Relaxed surfaces of SnZnAs2 (P-4m2)

Miller indices refer to the conventional cell with roughly a = 4.2 Å, c = 5.8 Å. A slab's termination, or an adsorbate's site, needn't be the most stable one. Unless it was free, the lattice is the bulk crystal's, which may come from another functional.

A (001) slab (12 As, 6 Sn and 6 Zn atoms), relaxed in r2SCAN+rVV10:
24
Lattice="5.8595 0 0 0 5.8595 0 0 0 31.7103" pbc="T T F"
Zn 2.93 0 8.232
As 4.569 1.639 8.374
As 1.291 4.22 8.374
Sn 0 0 10.035
Sn 2.93 2.93 10.035
As 1.473 1.457 11.648
As 4.387 4.402 11.648
Zn 0 2.93 12.936
Zn 2.93 0 12.962
As 4.399 1.469 14.254
As 1.461 4.391 14.254
Sn 0 0 15.855
Sn 2.93 2.93 15.855
As 1.469 1.461 17.456
As 4.391 4.399 17.456
Zn 0 2.93 18.748
Zn 2.93 0 18.774
As 4.402 1.473 20.063
As 1.457 4.387 20.063
Sn 0 0 21.676
Sn 2.93 2.93 21.676
As 1.639 1.291 23.337
As 4.22 4.569 23.337
Zn 0 2.93 23.478

A (102) slab (28 As, 14 Sn and 14 Zn atoms), relaxed in r2SCAN+rVV10 with the first 24 atoms held:
56
Lattice="8.2867 0 0 0 10.1206 0 0 0 29.9849" pbc="T T F"
As 0 4.055 11.897
As 4.143 4.055 11.897
Sn 0 6.671 12.019
Sn 4.143 6.671 12.019
Zn 2.072 10.035 13.208
Zn 6.215 10.035 13.208
As 2.072 7.59 13.33
As 6.215 7.59 13.33
As 0 0.663 14.276
As 4.143 0.663 14.276
Sn 0 3.279 14.398
Sn 4.143 3.279 14.398
Zn 2.072 6.643 15.587
Zn 6.215 6.643 15.587
As 2.072 4.198 15.709
As 6.215 4.198 15.709
As 0 7.391 16.655
As 4.143 7.391 16.655
Sn 0 10.007 16.776
Sn 4.143 10.007 16.776
Zn 2.072 3.25 17.966
Zn 6.215 3.25 17.966
As 2.072 0.805 18.088
As 6.215 0.805 18.088
Sn 4.276 3.298 7.019
Sn 8.154 3.298 7.019
As 4.988 0.605 7.071
As 7.442 0.605 7.071
As 2.072 3.917 8.434
As 6.215 4.208 8.563
Zn 2.072 6.286 8.891
Zn 6.215 6.534 8.937
As 0.042 7.499 9.501
As 4.102 7.499 9.501
Sn 4.238 0.043 9.556
Sn 8.192 0.043 9.556
Zn 6.215 3.321 10.824
As 2.072 0.825 10.85
Zn 2.072 3.264 10.856
As 6.215 0.877 11.02
As 0 3.947 19.096
As 4.143 3.947 19.096
Sn 0 6.557 19.117
Sn 4.143 6.557 19.117
Zn 2.072 0.101 20.447
Zn 6.215 0.098 20.449
As 2.072 7.647 20.372
As 6.215 7.646 20.372
Sn 0 3.055 21.622
Sn 4.144 3.055 21.622
As 0 0.492 21.744
As 4.143 0.492 21.744
Zn 2.072 5.893 21.914
Zn 6.215 5.892 21.915
As 2.072 3.911 23.088
As 6.215 3.911 23.089

A (311) slab (16 As, 8 Sn and 8 Zn atoms), relaxed in r2SCAN+rVV10 with the first 12 atoms held:
32
Lattice="7.1361 0 0 0.0809 10.9356 0 0 0 24.2183" pbc="T T F"
As 4.912 6.962 10.401
Sn 2.406 6.262 10.688
As 3.427 0.093 10.974
Zn 1.243 10.168 11.327
As 2.507 3.84 11.679
Sn 7.136 3.14 11.966
As 1.102 7.907 12.253
Zn 5.974 7.047 12.605
As 0.101 0.718 12.957
Sn 4.73 0.018 13.244
As 5.832 4.785 13.531
Zn 3.568 3.925 13.883
As 3.368 10.11 7.177
As 2.759 1.566 7.621
Zn 1.643 8.58 8.023
As 1.522 6.177 8.235
Sn 0.401 1.464 8.595
Zn 6.51 5.633 9.112
As 7.162 9.954 9.167
Sn 4.642 9.385 9.367
As 5.884 3.256 9.601
Zn 3.55 2.305 9.962
As 4.825 8.487 14.211
Sn 2.276 7.845 14.606
As 3.503 1.681 14.878
Zn 1.241 0.686 15.225
Sn 0.367 4.325 15.475
As 2.64 5.454 15.678
Zn 6.295 9.174 15.939
As 1.412 9.459 16.455
Sn 5.32 0.815 16.599
As 0.267 2.317 17.016

A (112) slab (14 As, 7 Sn and 7 Zn atoms), relaxed in r2SCAN+rVV10:
28
Lattice="5.8595 0 0 0 8.2518 0 0 0 26.8686" pbc="T T F"
As 4.306 2.007 7.01
As 4.285 6.25 6.99
Sn 5.54 4.185 7.716
Zn 5.487 8.228 7.692
Zn 3.102 6.151 9.165
As 1.537 8.066 9.17
Sn 2.982 1.992 9.284
As 1.589 4.21 9.463
As 4.449 6.034 11.245
Zn 0.052 4.075 11.4
Sn 0.097 8.172 11.372
As 4.474 2.085 11.457
As 1.55 3.929 13.325
Zn 3.033 1.976 13.434
Sn 3.009 6.101 13.434
As 1.55 0.022 13.544
As 4.474 1.866 15.412
Sn 0.097 4.031 15.496
Zn 0.052 8.127 15.468
As 4.449 6.169 15.623
As 1.589 7.992 17.406
Sn 2.982 1.959 17.585
As 1.537 4.137 17.698
Zn 3.102 6.052 17.704
Zn 5.487 3.975 19.176
Sn 5.54 8.018 19.153
As 4.306 1.944 19.858
As 4.285 5.953 19.879

A (211) slab (14 As, 7 Sn and 7 Zn atoms), relaxed in r2SCAN+rVV10 with the first 12 atoms held:
28
Lattice="7.1361 0 0 -2.3248 7.9175 0 0 0 25.3587" pbc="T T F"
As 3.427 1.17 10.671
As 2.507 4.982 10.761
Zn 1.162 0.378 11.157
Sn 0 4.337 11.157
As -1.304 6.213 12.436
As 0.101 2.107 12.527
Sn 4.73 1.462 12.923
Zn 3.568 5.421 12.923
As 3.427 3.338 14.201
As 2.507 7.15 14.292
Zn 1.162 2.546 14.688
Sn 0 6.505 14.688
As 1.036 7.594 6.988
As 2.773 2.09 7.082
Sn 0.41 2.104 8.04
Zn -0.737 6.308 7.993
As 5.912 4.038 8.779
As 4.754 7.721 9.057
Zn 3.527 3.18 9.314
Sn 2.211 7.197 9.338
As 1.067 0.488 16.005
As 0 4.24 16.004
Sn 4.595 3.654 16.565
Zn 3.612 7.495 16.566
Zn 1.469 5.239 17.596
Sn 0.64 7.889 17.852
As 5.006 1.503 17.964
As 3.726 5.548 18.085

A (203) slab (32 As, 16 Sn and 16 Zn atoms), relaxed in r2SCAN+rVV10 with the first 24 atoms held:
64
Lattice="8.2867 0 0 0 17.0157 0 0 0 25.3532" pbc="T T F"
Zn 2.072 0.471 10.677
Zn 6.215 0.471 10.677
As 2.072 15.083 11.139
As 6.215 15.083 11.139
Sn 0 3.968 11.384
Sn 4.143 3.968 11.384
As 0 1.361 11.629
As 4.143 1.361 11.629
Zn 2.072 7.465 12.092
Zn 6.215 7.465 12.092
As 2.072 5.061 12.554
As 6.215 5.061 12.554
Sn 0 10.962 12.799
Sn 4.143 10.962 12.799
As 0 8.355 13.044
As 4.143 8.355 13.044
Zn 2.072 14.46 13.506
Zn 6.215 14.46 13.506
As 2.072 12.056 13.969
As 6.215 12.056 13.969
Sn 0 0.941 14.214
Sn 4.143 0.941 14.214
As 0 15.35 14.459
As 4.143 15.35 14.459
Sn 4.271 16.895 6.604
As 5.033 14.324 7.331
As 7.49 14.398 7.382
Sn 8.125 16.901 7.824
As 2.191 0.843 8.206
Sn 4.113 7.14 8.175
Sn 0.011 7.166 8.162
As 5.985 1.156 8.256
Zn 2.047 3.258 8.354
Zn 6.223 3.532 8.394
As 0.05 4.526 8.796
As 4.078 4.506 8.786
As 2.062 7.93 9.673
As 6.207 7.88 9.657
Zn 2.091 10.301 9.747
Zn 6.181 10.26 9.728
Sn 4.21 14.078 9.866
Sn 8.237 13.998 9.971
As 8.273 11.392 10.155
As 4.145 11.458 10.172
Zn 2.16 4.693 15.005
Zn 6.122 4.691 15.007
As 2.073 2.119 15.375
As 6.213 2.119 15.373
Sn 4.143 7.882 15.681
Sn 8.285 7.938 15.682
As 8.284 5.358 15.767
As 4.141 5.337 16.145
Zn 2.073 11.217 16.292
Zn 6.213 11.219 16.292
Zn 2.076 0.44 17.023
Zn 6.21 0.44 17.019
As 2.077 8.88 16.981
As 6.207 8.882 16.983
Sn 0.009 14.594 17.004
Sn 4.137 14.592 17.004
As 0 12.034 17.327
As 4.142 12.032 17.332
As 2.074 15.592 18.39
As 6.216 15.587 18.376

A (210) slab (28 As, 14 Sn and 14 Zn atoms), relaxed in r2SCAN+rVV10:
56
Lattice="9.2648 0 0 0 11.6202 0 0 0 27.2507" pbc="T T F"
As 8.879 7.907 7.21
Sn 4.104 5.076 7.716
As 1.367 9.566 7.784
As 1.709 4.18 7.898
Zn 6.861 8.366 8.464
As 4.488 1.337 8.643
Zn 5.929 3.18 8.63
As 4.626 7.432 8.901
Sn 0.186 6.006 8.954
Sn 0.166 11.169 9.361
Zn 2.879 2.878 9.737
Zn 2.698 8.758 9.82
As 7.503 4.43 9.909
As 7.223 10.118 10.088
Sn 5.394 0.243 10.79
As 0.95 1.627 10.758
Sn 5.561 5.938 10.895
As 1 7.428 10.972
Zn 8.329 2.942 11.7
As 3.731 4.224 11.731
As 3.658 10.097 11.677
Zn 8.375 8.735 11.815
Sn 1.84 0.049 12.704
As 6.474 1.678 12.682
Sn 1.912 5.807 12.761
As 6.472 7.521 12.757
As 9.259 4.239 13.586
Zn 4.571 8.854 13.593
Zn 4.693 3.043 13.658
As 0.006 10.049 13.664
As 2.793 1.711 14.493
Sn 7.424 5.859 14.547
Sn 7.352 11.617 14.489
As 2.791 7.489 14.569
Zn 0.89 2.924 15.436
As 5.534 10.034 15.519
As 5.607 4.287 15.574
Zn 0.936 8.752 15.551
As 8.265 1.618 16.278
Sn 3.704 0.128 16.356
Sn 3.871 6.053 16.46
As 8.315 7.437 16.493
As 2.042 4.308 17.163
As 1.762 10.24 17.342
Zn 6.567 2.948 17.431
Zn 6.386 8.688 17.514
Sn 9.098 5.359 17.889
Sn 9.079 0.196 18.297
As 4.639 1.622 18.35
As 4.777 7.147 18.607
Zn 3.336 8.991 18.62
Zn 2.404 2.556 18.787
As 7.555 9.99 19.352
As 7.897 3.756 19.467
Sn 5.161 10.886 19.535
As 0.386 2.097 20.041

A (311) slab (16 As, 8 Sn and 8 Zn atoms), relaxed in r2SCAN+rVV10 with the first 12 atoms held:
32
Lattice="7.1361 0 0 0.0809 10.9356 0 0 0 24.1528" pbc="T T F"
As 1.102 6.337 10.27
Zn 5.974 5.477 10.622
As 0.182 10.084 10.974
Sn 4.811 9.384 11.261
As 5.832 3.215 11.548
Zn 3.568 2.355 11.9
As 4.912 6.962 12.253
Sn 2.406 6.262 12.539
As 3.427 0.093 12.826
Zn 1.243 10.168 13.178
As 2.507 3.84 13.531
Sn 7.136 3.14 13.817
As 7.055 9.433 7.125
As 6.211 0.834 7.43
Sn 5.119 7.974 7.956
As 5.124 5.378 8.168
Zn 4.032 0.718 8.437
As 3.321 9.452 9.031
Sn 2.776 4.774 9.059
Zn 1.013 8.608 9.266
As 2.526 2.261 9.596
Sn 7.053 1.517 9.879
As 1.203 7.895 14.184
Zn 6.048 6.944 14.539
As 7.066 0.673 14.692
Sn 4.653 10.853 15.231
Zn 3.964 3.603 15.528
As 6.084 4.723 15.558
Sn 3.042 6.873 15.99
Zn 1.596 1.174 16.235
As 5.048 8.506 16.261
As 3.708 1.661 16.993

A (203) slab (32 As, 16 Sn and 16 Zn atoms), relaxed in r2SCAN+rVV10 with the first 22 atoms held:
64
Lattice="8.2867 0 0 0 17.0157 0 0 0 25.5981" pbc="T T F"
As 2.072 15.083 11.139
As 6.215 15.083 11.139
Sn 0 3.968 11.384
Sn 4.143 3.968 11.384
As 0 1.361 11.629
As 4.143 1.361 11.629
Zn 2.072 7.465 12.092
Zn 6.215 7.465 12.092
As 2.072 5.061 12.554
As 6.215 5.061 12.554
Sn 0 10.962 12.799
Sn 4.143 10.962 12.799
As 0 8.355 13.044
As 4.143 8.355 13.044
Zn 2.072 14.46 13.506
Zn 6.215 14.46 13.506
As 2.072 12.056 13.969
As 6.215 12.056 13.969
Sn 0 0.941 14.214
Sn 4.143 0.941 14.214
As 0 15.35 14.459
As 4.143 15.35 14.459
As 0 14.055 7.319
As 4.143 16.258 7.584
Sn 0 16.522 7.672
Sn 0 7.066 8.167
Sn 4.143 7.124 8.163
As 2.261 0.76 8.266
As 6.026 0.76 8.266
Zn 2.127 3.206 8.414
Zn 6.16 3.206 8.414
As 0 4.286 8.762
As 4.143 4.432 8.789
As 2.073 7.924 9.664
As 6.213 7.924 9.664
Zn 2.118 10.316 9.705
Zn 6.169 10.316 9.705
Sn 4.143 14.31 9.746
Sn 0 14.005 9.918
As 4.143 11.576 10.088
As 0 11.388 10.183
Zn 2.056 0.445 10.736
Zn 6.231 0.445 10.736
Zn 1.989 4.764 15.047
Zn 6.298 4.764 15.047
As 2.077 2.162 15.344
As 6.21 2.162 15.344
Sn 4.143 8.057 15.508
Sn 0 7.8 15.726
As 4.143 5.497 16.054
As 0 5.304 16.29
Zn 2.161 11.389 16.383
Zn 6.126 11.389 16.383
Zn 2.058 0.528 17.026
Zn 6.229 0.528 17.026
As 2.149 8.926 16.963
As 6.138 8.926 16.963
Sn 0 14.684 17.034
Sn 4.143 14.701 17.04
As 0 12.122 17.303
As 4.143 12.184 17.546
Sn 4.143 7.148 18.347
As 2.061 15.698 18.409
As 6.226 15.698 18.409

A (203) slab (32 As, 16 Sn and 16 Zn atoms), relaxed in r2SCAN+rVV10 with the first 22 atoms held:
64
Lattice="8.2867 0 0 0 17.0157 0 0 0 25.5981" pbc="T T F"
As 2.072 15.083 11.139
As 6.215 15.083 11.139
Sn 0 3.968 11.384
Sn 4.143 3.968 11.384
As 0 1.361 11.629
As 4.143 1.361 11.629
Zn 2.072 7.465 12.092
Zn 6.215 7.465 12.092
As 2.072 5.061 12.554
As 6.215 5.061 12.554
Sn 0 10.962 12.799
Sn 4.143 10.962 12.799
As 0 8.355 13.044
As 4.143 8.355 13.044
Zn 2.072 14.46 13.506
Zn 6.215 14.46 13.506
As 2.072 12.056 13.969
As 6.215 12.056 13.969
Sn 0 0.941 14.214
Sn 4.143 0.941 14.214
As 0 15.35 14.459
As 4.143 15.35 14.459
As 0 14.057 7.319
As 4.143 16.259 7.579
Sn 0 16.522 7.678
Sn 0 7.068 8.164
Sn 4.143 7.127 8.158
As 2.263 0.763 8.266
As 6.024 0.763 8.266
Zn 2.127 3.212 8.41
Zn 6.16 3.212 8.41
As 0 4.289 8.763
As 4.143 4.436 8.789
As 2.072 7.917 9.665
As 6.214 7.917 9.665
Zn 2.118 10.312 9.704
Zn 6.168 10.312 9.704
Sn 4.143 14.306 9.747
Sn 0 14.003 9.92
As 4.143 11.574 10.083
As 0 11.386 10.182
Zn 2.056 0.446 10.737
Zn 6.231 0.446 10.737
Zn 2.004 4.767 15.049
Zn 6.282 4.767 15.049
As 2.077 2.162 15.342
As 6.21 2.162 15.342
Sn 4.143 8.056 15.508
Sn 0 7.794 15.73
As 4.143 5.495 16.054
As 0 5.291 16.262
Zn 2.19 11.394 16.399
Zn 6.096 11.394 16.399
Zn 2.059 0.527 17.023
Zn 6.227 0.527 17.023
As 2.147 8.916 16.959
As 6.14 8.916 16.959
Sn 0 14.697 17.035
Sn 4.143 14.694 17.043
As 0 12.124 17.181
As 4.143 12.183 17.566
Sn 4.143 7.154 18.346
As 2.063 15.699 18.409
As 6.224 15.699 18.409

A (101) slab (10 As, 5 Sn and 5 Zn atoms), relaxed in r2SCAN+rVV10 with the first 7 atoms held:
20
Lattice="4.1433 0 0 0 7.1361 0 0 0 28.7034" pbc="T T F"
As 2.072 6.034 11.443
Sn 0 2.325 13.887
Zn 2.072 5.893 13.887
As 0 6.954 14.644
As 2.072 3.629 14.817
Zn 2.072 3.487 17.26
Sn 0 7.055 17.26
Sn 0 0.08 6.789
Zn 2.072 3.493 7.724
As 0 4.724 7.853
As 2.072 1.135 8.078
Zn 2.072 1.167 10.53
Sn 0 4.75 10.481
As 0 2.24 11.264
As 0 4.555 17.957
As 2.072 1.239 18.26
Sn 0 4.518 20.59
Zn 2.072 0.667 20.755
As 0 1.913 20.932
As 2.072 5.602 21.783

A (312) slab (18 As, 9 Sn and 9 Zn atoms), relaxed in r2SCAN+rVV10 with the first 12 atoms held:
36
Lattice="8.2518 0 0 -0.0699 10.1203 0 0 0 23.9574" pbc="T T F"
As 0.087 7.705 10.723
Zn 0.035 0.029 10.784
Sn 4.161 0.029 10.784
As 4.004 7.533 10.846
As 6.329 0.963 11.918
As 1.993 0.791 12.04
Sn 2.08 3.407 11.979
Zn 6.206 3.407 11.979
As 4.248 4.341 13.112
As 8.164 4.169 13.234
Sn 0 6.785 13.173
Zn 4.126 6.785 13.173
As 6.922 7.52 7.082
As 1.149 7.41 7.175
Zn 6.303 9.747 7.761
Sn 1.782 9.82 7.758
Sn 0.04 3.713 7.895
As 4.229 0.8 8.218
As 8.11 1.105 8.538
Zn 4.161 3.213 8.882
As 2.117 4.312 9.494
Sn 6.207 6.778 9.549
As 6.258 4.145 9.612
Zn 2.014 6.778 9.551
Zn 2.27 0.007 14.419
Sn 6.244 0.168 14.444
As 2.174 7.64 14.387
As 6.08 7.634 14.388
As 0.261 1.061 15.32
Sn 4.219 3.379 15.579
Zn 0.008 3.438 15.65
As 4.134 0.751 15.83
Zn 6.62 6.215 16.218
Sn 1.171 6.298 16.47
As 2.095 3.982 17.012
As 6.292 4.056 17.031

A (110) slab (20 As, 10 Sn and 10 Zn atoms), relaxed in r2SCAN+rVV10:
40
Lattice="5.8595 0 0 0 11.6202 0 0 0 28.9289" pbc="T T F"
As 2.064 4.918 7.077
As 3.796 6.703 7.077
Sn 0 0 8.333
Sn 0 5.81 8.548
Zn 2.63 3.404 8.859
Zn 3.23 8.216 8.859
As 1.45 1.548 9.943
As 4.409 10.072 9.943
As 4.523 4.17 10.149
As 1.337 7.45 10.149
Sn 2.93 0 11.503
Sn 2.93 5.81 11.501
Zn 0.093 2.817 11.574
Zn 5.766 8.803 11.574
As 4.423 1.568 12.992
As 1.511 4.196 13.006
As 4.348 7.425 13.006
As 1.437 10.052 12.992
Sn 0 5.81 14.415
Sn 0 0 14.514
Zn 2.982 2.905 14.464
Zn 2.878 8.715 14.464
As 1.511 1.614 15.922
As 4.423 4.242 15.937
As 1.437 7.378 15.937
As 4.348 10.006 15.922
Sn 2.93 0 17.428
Zn 0.093 2.993 17.355
Sn 2.93 5.81 17.426
Zn 5.766 8.627 17.355
As 4.523 1.64 18.78
As 1.337 9.981 18.78
As 1.45 4.262 18.986
As 4.409 7.359 18.986
Zn 2.63 2.406 20.07
Zn 3.23 9.214 20.07
Sn 0 0 20.381
Sn 0 5.81 20.596
As 2.064 0.892 21.852
As 3.796 10.728 21.852
